Relaxed structures: In0.5Ga0.5As/AlAs on In0.25Al0.75As(001)

Each layer is strained to the substrate's lattice, and an alloy is one quasirandom cell.

A superlattice of the two layers (Al24As48Ga12In12), relaxed in r2SCAN:
96
Lattice="8.1614 0 0 0 8.1614 0 0 0 34.5696" pbc="T T T"
Ga 4.094 4.096 0.691
Ga 8.14 4.1 0.689
Ga 4.099 8.143 0.705
In 8.139 8.15 0.755
As 2.038 4.085 2.036
As 6.114 4.157 2.116
As 2.16 0.005 2.167
As 5.997 8.074 2.247
In 2.088 2.089 3.707
In 6.08 2.077 3.709
In 2.078 6.081 3.703
Ga 6.076 6.074 3.66
As 8.042 6.117 5.107
As 0.004 2.033 5.244
As 4.196 6.011 5.237
As 4.085 2.149 5.374
Ga 4.124 4.123 6.794
In 8.123 4.119 6.779
In 4.12 8.121 6.79
In 8.114 8.113 6.786
As 2.145 4.189 8.221
As 6.02 4.085 8.341
As 2.037 8.052 8.34
As 6.117 0.005 8.461
In 2.078 2.077 9.768
Ga 6.081 2.082 9.79
Ga 2.082 6.08 9.761
Ga 6.089 6.089 9.774
As 0.004 6.011 11.093
As 8.058 2.156 11.206
As 4.087 6.115 11.217
As 4.184 2.041 11.331
Ga 8.122 4.124 12.643
In 8.128 8.127 12.62
Ga 4.114 4.116 12.668
Ga 4.124 8.12 12.667
As 2.031 4.087 13.978
As 2.13 0 14.056
As 6.123 4.196 14.107
As 6.042 8.048 14.184
In 2.058 2.066 15.618
In 6.107 2.061 15.622
In 2.054 6.102 15.625
Ga 6.104 6.102 15.662
As 8.075 6.118 17.138
As 0.002 2.042 17.217
As 4.164 6.102 17.171
As 4.082 2.054 17.251
Al 8.145 8.144 18.548
Al 4.097 4.095 18.588
Al 8.145 4.096 18.554
Al 4.097 8.143 18.558
As 2.032 4.1 19.941
As 2.038 8.14 19.928
As 6.13 4.083 19.976
As 6.124 8.157 19.963
Al 2.037 2.037 21.312
Al 6.124 2.037 21.349
Al 2.037 6.122 21.347
Al 6.124 6.123 21.356
As 0.009 2.038 22.725
As 4.072 2.039 22.72
As 0.003 6.122 22.74
As 4.078 6.121 22.735
Al 0.003 0.002 24.119
Al 4.078 0.002 24.118
Al 0.003 4.077 24.119
Al 4.078 4.077 24.118
As 2.039 0 25.507
As 6.123 0.002 25.503
As 2.04 4.08 25.511
As 6.121 4.079 25.507
Al 2.038 2.037 26.896
Al 6.123 2.037 26.896
Al 2.039 6.124 26.896
Al 6.123 6.124 26.896
As 0.001 2.039 28.289
As 4.08 2.032 28.277
As 0.002 6.123 28.293
As 4.079 6.13 28.281
Al 4.078 4.078 29.649
Al 0.003 0.003 29.686
Al 4.078 0.003 29.683
Al 0.003 4.078 29.68
As 6.103 4.079 31.04
As 2.041 0.009 31.087
As 6.12 0.003 31.072
As 2.058 4.073 31.055
Al 6.107 2.055 32.447
Al 2.053 6.108 32.445
Al 6.107 6.108 32.437
Al 2.055 2.055 32.481
As 8.144 2.122 33.813
As 8.157 6.046 33.78
As 4.084 6.123 33.846
As 4.101 2.037 33.88
